Relaxed structures: CoSi on BeTe(110)

The contact is strained to fit the semiconductor's face, in one or more orientations, and the learned potential PET-MAD chose the terminations. DFT then relaxed each cell, with the semiconductor's middle held.

A periodic cell with two interfaces (Be68Co72Si71Te70), relaxed in r2SCAN:
281
Lattice="-8.0047 5.6602 0 -4.0024 -11.3204 0 -3.8013 1.6104 42.0255" pbc="T T T"
Be -6.003 -8.49 0
Te -8.005 -7.075 0
Te -4.002 -7.075 0
Be -10.006 -2.83 0
Be -6.004 -2.83 0
Be -2.001 -2.83 0
Te -8.005 -1.415 0
Te -4.002 -1.415 0
Be -6.003 2.83 0
Te -8.005 4.245 0
Te -6.003 -9.905 2.001
Be -12.007 -5.66 2.001
Be -8.005 -5.66 2.001
Be -4.002 -5.66 2.001
Te -10.006 -4.245 2.001
Te -6.004 -4.245 2.001
Te -2.001 -4.245 2.001
Be -8.005 0 2.001
Be -4.002 0 2.001
Te -6.003 1.415 2.001
Be -6.003 -8.49 4.002
Te -8.005 -7.075 4.002
Te -4.002 -7.075 4.002
Be -10.006 -2.83 4.002
Be -6.003 -2.83 4.002
Be -2.001 -2.83 4.002
Te -8.005 -1.415 4.002
Te -4.002 -1.415 4.002
Be -6.003 2.83 4.002
Te -8.005 4.245 4.002
Te -6.004 -9.905 6.003
Be -12.007 -5.66 6.003
Be -8.005 -5.66 6.003
Be -4.002 -5.66 6.003
Te -10.006 -4.245 6.003
Te -6.004 -4.245 6.003
Be -8.005 0 6.003
Be -4.002 0 6.003
Te -10.006 1.415 6.003
Te -6.004 1.415 6.003
Be -6.018 -8.492 8.021
Te -8.018 -7.094 8.019
Te -4.001 -7.08 7.996
Be -9.996 -2.838 8.043
Be -6.009 -2.794 7.962
Be -1.993 -2.824 8.011
Te -8.017 -1.403 7.973
Te -3.992 -1.432 7.976
Te -8.001 4.24 7.987
Be -6.007 2.769 8.05
Be -12.006 -5.606 9.938
Be -8.053 -5.573 9.899
Be -4.009 -5.56 9.902
Be -4.043 0.039 9.877
Be -7.982 0.097 9.903
Te -6.049 -9.915 10.043
Te -6.008 -4.215 9.952
Te -10.019 -4.251 10.076
Te -5.98 1.438 10.08
Te -10.019 1.471 10.075
Te -3.973 -7.281 11.734
Te -8.114 -1.463 11.747
Te -7.773 4.153 11.751
Be -6.03 -8.486 12.025
Be -6.23 -2.919 12.001
Te -4.231 -1.266 12.091
Te -7.605 -6.553 12.188
Be -9.771 2.845 12.155
Be -9.97 -2.838 12.405
Co -6.898 -4.774 13.935
Si -7.256 -8.869 13.987
Co -4.91 -8.48 14.021
Co -10.895 -6.614 14.026
Si -9.319 -4.91 13.975
Co -2.88 -2.717 13.987
Co -4.881 0.782 14.005
Si -5.297 -3.129 14.108
Si -11.166 -1.081 14.102
Co -8.801 -0.944 14.103
Si -7.21 0.652 14.091
Si -9.227 4.489 14.062
Si -9.954 0.969 14.605
Si -5.947 2.731 14.709
Co -8.313 -6.87 14.77
Si -11.969 -4.743 14.767
Co -10.295 -3.053 14.81
Si -7.941 -2.913 14.803
Si -5.934 -6.63 14.855
Co -8.294 2.577 14.922
Co -4.26 -4.92 14.974
Si -3.984 -0.996 14.968
Co -2.257 0.664 14.965
Co -6.295 -1.229 15.056
Co -10.112 -5.34 16.13
Co -4.124 2.19 16.147
Si -5.691 -8.884 16.21
Si -7.724 -5.162 16.191
Co -6.165 -3.5 16.224
Co -12.093 -1.558 16.18
Si -9.677 -1.351 16.238
Co -8.149 0.329 16.213
Co -10.119 4.099 16.235
Si -7.69 4.315 16.214
Si -3.673 -3.23 16.267
Si -5.704 0.54 16.256
Si -9.088 -7.266 17.019
Si -11.08 -3.48 17.042
Co -6.751 -7.081 17.091
Si -5.071 -5.376 17.088
Co -12.729 -5.191 17.107
Co -8.757 -3.33 17.096
Si -7.098 -1.615 17.118
Si -3.067 0.306 17.101
Co -10.728 0.459 17.129
Si -9.084 2.181 17.076
Co -6.739 2.352 17.089
Co -4.741 -1.43 17.169
Si -7.328 -8.795 18.44
Co -10.892 -6.69 18.377
Si -9.334 -5.033 18.44
Co -6.92 -4.82 18.387
Co -12.901 -2.919 18.381
Co -8.91 -1.036 18.406
Co -4.9 0.865 18.411
Co -10.9 2.745 18.42
Si -5.339 -3.15 18.471
Si -11.329 -1.25 18.454
Si -7.334 0.644 18.459
Si -9.321 4.414 18.463
Co -8.304 -6.858 19.305
Si -5.964 -6.684 19.273
Co -4.302 -4.967 19.326
Si -11.958 -4.788 19.276
Co -10.304 -3.08 19.314
Si -7.97 -2.913 19.281
Co -6.31 -1.186 19.331
Si -3.962 -1.009 19.309
Co -2.297 0.701 19.325
Si -9.961 0.877 19.292
Co -8.293 2.587 19.324
Si -5.961 2.763 19.277
Co -10.139 -5.362 20.6
Si -7.716 -5.138 20.647
Co -6.152 -3.46 20.603
Co -12.144 -1.584 20.599
Co -8.145 0.317 20.614
Co -4.138 2.196 20.602
Co -10.137 4.082 20.612
Si -5.706 -8.909 20.654
Si -3.708 -3.243 20.672
Si -9.711 -1.358 20.666
Si -5.712 0.527 20.678
Si -7.708 4.296 20.665
Si -9.07 -7.258 21.495
Co -6.745 -7.089 21.518
Si -5.085 -5.372 21.477
Co -12.749 -5.202 21.523
Si -11.076 -3.495 21.482
Co -8.748 -3.308 21.518
Si -7.089 -1.589 21.495
Co -4.737 -1.415 21.541
Si -3.079 0.286 21.498
Co -10.742 0.479 21.526
Si -9.078 2.184 21.508
Co -6.731 2.356 21.539
Co -10.886 -6.703 22.805
Co -6.902 -4.83 22.779
Co -12.881 -2.95 22.799
Co -8.901 -1.026 22.818
Co -4.889 0.851 22.824
Co -10.902 2.74 22.836
Si -7.318 -8.803 22.876
Si -9.308 -5.033 22.876
Si -5.348 -3.134 22.859
Si -11.321 -1.247 22.852
Si -7.347 0.659 22.91
Si -9.336 4.402 22.906
Si -5.966 -6.683 23.703
Co -4.34 -4.968 23.691
Si -11.961 -4.811 23.701
Co -10.286 -3.072 23.744
Si -7.99 -2.927 23.701
Co -6.325 -1.182 23.719
Co -2.318 0.664 23.728
Si -10.004 0.89 23.742
Co -8.299 2.598 23.745
Si -5.965 2.761 23.73
Co -8.25 -6.839 23.762
Si -3.979 -1.018 23.768
Co -6.206 -3.501 24.934
Co -12.141 -1.61 24.92
Co -10.111 -5.374 24.978
Co -8.225 0.347 25.047
Co -4.151 2.157 25.013
Si -13.692 -3.301 25.109
Si -3.793 -3.258 25.126
Co -10.148 4.041 25.068
Si -7.704 4.324 25.126
Si -9.778 -1.321 25.163
Si -5.765 0.514 25.195
Si -7.726 -5.169 25.389
Si -11.172 -3.532 25.845
Si -7.21 -1.583 25.82
Si -9.097 -7.242 25.91
Co -6.706 -7.148 25.934
Si -5.185 -5.432 25.874
Co -12.748 -5.165 25.902
Co -8.763 -3.27 25.932
Co -4.915 -1.452 25.896
Co -6.762 2.407 25.893
Si -3.125 0.241 25.96
Co -10.976 0.468 25.952
Te -9.243 2.152 26.672
Be -7.795 -8.807 27.165
Be -7.641 -3.818 27.802
Be -11.92 1.209 27.815
Be -12.172 -4.121 27.914
Te -5.472 -2.568 28.15
Te -5.859 -8.068 28.209
Te -9.924 -2.812 28.187
Te -5.87 2.883 28.219
Te -7.8 -5.343 29.91
Te -7.766 0.199 29.913
Be -9.81 -6.775 30.022
Te -11.888 -5.476 29.959
Te -11.745 0.213 30.032
Te -3.797 0.243 30.006
Be -9.731 -1.142 30.088
Be -5.84 -6.723 30.158
Be -5.751 -1.147 30.164
Be -9.888 4.713 30.525
Be -7.754 1.54 31.945
Be -11.824 -4.017 31.999
Be -7.812 -4.028 31.99
Te -13.816 -2.598 32.049
Te -9.812 -2.634 32.023
Be -11.819 1.623 32.039
Be -3.801 1.625 32.001
Te -5.801 3.058 31.998
Te -5.802 -2.645 32.064
Te -9.781 2.955 32.07
Be -9.808 -6.876 34.016
Te -11.811 -5.455 34.003
Te -7.811 -5.458 34.004
Be -13.812 -1.206 34.043
Be -9.798 -1.214 34.025
Be -5.798 -1.214 34.037
Te -11.804 0.192 34.029
Te -7.793 0.198 34.014
Te -3.803 0.21 34.022
Be -9.808 4.448 34.04
Be -11.806 -4.05 36.022
Be -7.804 -4.05 36.022
Te -13.807 -2.635 36.022
Te -9.805 -2.635 36.022
Te -5.803 -2.635 36.022
Be -11.806 1.61 36.022
Be -7.804 1.61 36.022
Be -3.801 1.61 36.022
Te -9.805 3.025 36.022
Te -5.802 3.025 36.022
Be -9.805 -6.88 38.023
Te -11.806 -5.465 38.023
Te -7.804 -5.465 38.023
Be -13.807 -1.22 38.023
Be -9.805 -1.22 38.023
Be -5.803 -1.22 38.023
Te -11.806 0.195 38.023
Te -7.804 0.195 38.023
Be -9.805 4.441 38.023
Te -11.806 5.856 38.023
Be -11.806 -4.05 40.024
Be -7.804 -4.05 40.024
Te -13.807 -2.635 40.024
Te -9.805 -2.635 40.024
Te -5.803 -2.635 40.024
Be -11.806 1.61 40.024
Be -7.804 1.61 40.024
Be -3.801 1.61 40.024
Te -9.805 3.025 40.024
Te -5.802 3.025 40.024

A periodic cell with two interfaces (Be65Co72Si72Te65), relaxed in r2SCAN:
274
Lattice="-8.0047 5.6602 0 -4.0024 -11.3204 0 -5.5468 -1.8326 40.1472" pbc="T T T"
Be -6.003 -8.49 0
Te -8.005 -7.075 0
Te -4.002 -7.075 0
Be -10.006 -2.83 0
Be -6.004 -2.83 0
Be -2.001 -2.83 0
Te -8.005 -1.415 0
Te -4.002 -1.415 0
Be -6.003 2.83 0
Te -8.005 4.245 0
Te -6.003 -9.905 2.001
Be -12.007 -5.66 2.001
Be -8.005 -5.66 2.001
Be -4.002 -5.66 2.001
Te -10.006 -4.245 2.001
Te -6.003 -4.245 2.001
Te -2.001 -4.245 2.001
Be -8.005 0 2.001
Be -4.002 0 2.001
Te -6.003 1.415 2.001
Be -6.003 -8.49 4.002
Te -8.005 -7.075 4.002
Te -4.002 -7.075 4.002
Be -10.006 -2.83 4.002
Be -6.003 -2.83 4.002
Be -2.001 -2.83 4.002
Te -8.005 -1.415 4.002
Te -4.002 -1.415 4.002
Be -6.004 2.83 4.002
Te -8.005 4.245 4.002
Te -6.003 -9.905 6.003
Be -12.007 -5.66 6.003
Be -8.005 -5.66 6.003
Be -4.002 -5.66 6.003
Te -10.006 -4.245 6.003
Te -6.003 -4.245 6.003
Be -8.005 0 6.003
Be -4.002 0 6.003
Te -10.006 1.415 6.003
Te -6.003 1.415 6.003
Te -3.987 -1.474 7.931
Be -6.03 -8.489 8.03
Te -8.024 -7.051 7.981
Te -4.016 -7.089 7.989
Be -5.986 -2.865 8.014
Be -10.024 -2.823 8.03
Te -7.993 -1.455 7.964
Be -6.017 2.87 7.97
Te -8.02 4.28 8.037
Be -9.986 2.785 8.055
Be -3.964 -0.027 9.839
Be -8.087 -5.507 9.859
Be -7.956 -0.008 9.886
Te -5.97 1.358 9.899
Be -3.999 -5.718 10.001
Be -12.069 -5.51 10.01
Te -5.976 -4.294 10.028
Te -6.109 -9.868 10.058
Te -10.037 -4.111 10.125
Te -9.984 1.29 10.088
Be -10.028 -8.366 11.63
Te -3.929 -1.497 11.722
Te -12.046 -7.165 11.808
Te -4.229 -7.337 11.886
Te -8.184 -6.867 11.853
Te -7.751 -1.387 11.881
Be -9.966 2.799 12.034
Be -5.793 -3.01 12.128
Be -6.419 -8.596 12.338
Be -9.759 -2.783 12.426
Si -4.839 -6.195 14.136
Co -9.011 -5.97 14.145
Si -10.764 -4.465 14.142
Co -11.021 -2.191 14.097
Si -2.874 -0.587 14.052
Co -7.17 -0.275 14.127
Co -9.067 3.525 14.077
Co -7.032 -9.647 14.229
Co -5.088 -3.968 14.192
Si -8.854 1.251 14.153
Si -8.817 -8.262 14.265
Si -6.818 -2.565 14.258
Si -5.02 -8.843 14.751
Si -11.021 -6.933 14.806
Si -7.014 -5.035 14.787
Si -3.048 -3.143 14.763
Si -9.085 -1.255 14.841
Si -5.048 0.608 14.756
Co -12.84 -5.405 15.023
Co -8.827 -3.504 15.031
Co -6.843 2.14 15.012
Co -6.819 -7.281 15.087
Co -4.859 -1.603 15.103
Co -10.864 0.281 15.06
Co -12.421 -1.499 16.247
Si -6.634 -10.497 16.34
Si -8.625 -6.728 16.348
Co -10.381 -5.268 16.286
Si -4.651 -4.809 16.35
Si -10.649 -2.945 16.309
Si -6.668 -1.042 16.336
Co -8.422 0.419 16.311
Si -8.652 2.727 16.297
Co -10.419 4.172 16.25
Co -8.413 -9.054 16.354
Co -6.43 -3.366 16.374
Si -12.378 -6.152 17.119
Si -10.395 -0.483 17.146
Si -6.358 -8.047 17.157
Co -10.566 -7.678 17.219
Co -6.547 -5.794 17.234
Si -8.383 -4.259 17.161
Co -12.553 -3.91 17.219
Si -4.372 -2.374 17.158
Co -8.587 -2.011 17.232
Co -4.556 -0.124 17.24
Si -6.389 1.396 17.151
Co -10.563 1.765 17.229
Co -7.008 -9.744 18.516
Si -4.768 -6.384 18.547
Co -9.017 -5.965 18.509
Si -10.774 -4.495 18.544
Co -5.01 -4.077 18.526
Co -11.019 -2.186 18.497
Si -2.768 -0.729 18.542
Co -7.024 -0.297 18.52
Co -9.017 3.477 18.489
Si -8.777 -8.27 18.559
Si -6.782 -2.599 18.565
Si -8.781 1.171 18.553
Co -10.847 -9.199 19.432
Co -6.834 -7.321 19.428
Si -11.043 -6.963 19.36
Co -12.839 -5.431 19.422
Si -7.038 -5.077 19.366
Co -8.848 -3.54 19.431
Si -13.029 -3.196 19.364
Co -4.835 -1.657 19.434
Si -9.046 -1.301 19.372
Co -10.843 0.235 19.433
Si -5.039 0.582 19.367
Si -11.032 2.469 19.372
Co -8.41 -9.035 20.708
Co -10.417 -5.259 20.71
Co -6.411 -3.373 20.713
Co -12.41 -1.488 20.711
Co -8.416 0.403 20.717
Co -10.407 4.169 20.715
Si -6.638 -10.509 20.752
Si -8.65 -6.726 20.752
Si -4.642 -4.841 20.759
Si -10.649 -2.952 20.762
Si -6.648 -1.065 20.761
Si -8.645 2.709 20.768
Si -6.377 -8.035 21.564
Co -10.587 -7.677 21.633
Si -12.387 -6.148 21.581
Co -6.588 -5.79 21.62
Si -8.391 -4.253 21.574
Co -12.585 -3.916 21.64
Si -4.376 -2.373 21.577
Co -8.593 -2.011 21.641
Si -10.391 -0.48 21.588
Co -4.574 -0.139 21.62
Si -6.384 1.399 21.575
Co -10.577 1.751 21.657
Co -6.994 -9.741 22.901
Co -13.006 -7.834 22.941
Co -9.019 -5.953 22.917
Co -5.008 -4.067 22.909
Co -11.021 -2.177 22.923
Co -7.012 -0.297 22.922
Si -8.772 -8.263 22.95
Si -14.783 -6.388 22.993
Si -10.79 -4.493 22.983
Si -6.783 -2.595 22.959
Si -12.786 -0.714 22.975
Si -8.782 1.165 22.999
Si -9.011 -10.771 23.759
Co -10.821 -9.223 23.814
Co -6.842 -7.325 23.777
Si -11.011 -6.985 23.818
Si -7.037 -5.097 23.77
Co -8.852 -3.554 23.817
Si -13.051 -3.205 23.809
Co -4.841 -1.686 23.824
Si -9.044 -1.313 23.818
Si -11.052 2.46 23.827
Co -12.832 -5.443 23.876
Co -10.852 0.24 23.873
Co -8.339 -9.039 25.045
Co -6.384 -3.372 25.044
Co -14.388 -7.166 25.119
Co -10.381 -5.254 25.14
Co -12.43 -1.48 25.101
Co -8.375 0.39 25.14
Si -12.623 -8.635 25.293
Si -8.622 -6.763 25.335
Si -14.632 -4.871 25.342
Si -10.701 -2.947 25.252
Si -12.633 0.822 25.341
Si -6.658 -1.13 25.357
Co -8.547 -11.503 25.908
Si -10.292 -10.088 25.864
Si -8.318 -4.371 25.896
Si -6.365 -8.035 25.98
Co -10.539 -7.843 25.977
Si -12.28 -6.286 25.995
Co -6.635 -5.811 25.957
Co -12.587 -4.04 26.04
Co -8.7 -2.125 25.99
Si -10.38 -0.552 26.014
Si -4.369 -2.427 26.085
Co -10.576 1.692 26.069
Be -11.271 -4.652 27.693
Be -7.989 -10.439 27.812
Be -7.294 -4.817 28.024
Be -11.494 0.939 28.083
Te -13.752 -3.511 28.248
Te -9.715 -8.697 28.304
Te -9.297 -3.238 28.255
Te -5.444 -3.298 28.418
Te -9.593 2.322 28.353
Be -7.569 1.196 28.622
Te -11.569 -5.95 30.02
Be -13.61 -7.337 30.14
Te -7.493 -6.122 30.117
Te -15.648 -6.032 30.093
Be -13.523 -1.895 30.146
Te -11.516 -0.541 30.059
Be -9.607 -7.335 30.285
Be -5.492 -1.852 30.315
Be -9.492 -1.849 30.254
Te -7.506 -0.481 30.264
Be -7.57 -10.316 32.122
Te -13.562 -8.87 32.112
Be -11.561 -4.659 32.115
Be -7.52 -4.697 32.132
Be -11.522 0.952 32.092
Be -11.56 -10.28 32.183
Te -9.562 -8.878 32.168
Te -13.557 -3.264 32.159
Te -9.532 -3.29 32.183
Te -5.522 -3.307 32.217
Be -13.552 -7.493 34.144
Be -9.549 -7.493 34.144
Te -15.553 -6.078 34.144
Te -11.55 -6.078 34.144
Te -7.548 -6.078 34.144
Be -13.552 -1.833 34.144
Be -9.549 -1.833 34.144
Be -5.547 -1.833 34.144
Te -11.55 -0.418 34.144
Te -7.548 -0.418 34.144
Be -11.55 -10.323 36.145
Te -13.552 -8.908 36.145
Te -9.549 -8.908 36.145
Be -15.553 -4.663 36.145
Be -11.55 -4.663 36.145
Be -7.548 -4.663 36.145
Te -13.552 -3.248 36.145
Te -9.549 -3.248 36.145
Be -11.55 0.997 36.145
Te -13.552 2.412 36.145
Be -13.552 -7.493 38.146
Be -9.549 -7.493 38.146
Te -15.553 -6.078 38.146
Te -11.55 -6.078 38.146
Te -7.548 -6.078 38.146
Be -13.552 -1.833 38.146
Be -9.549 -1.833 38.146
Be -5.547 -1.833 38.146
Te -11.55 -0.418 38.146
Te -7.548 -0.418 38.146
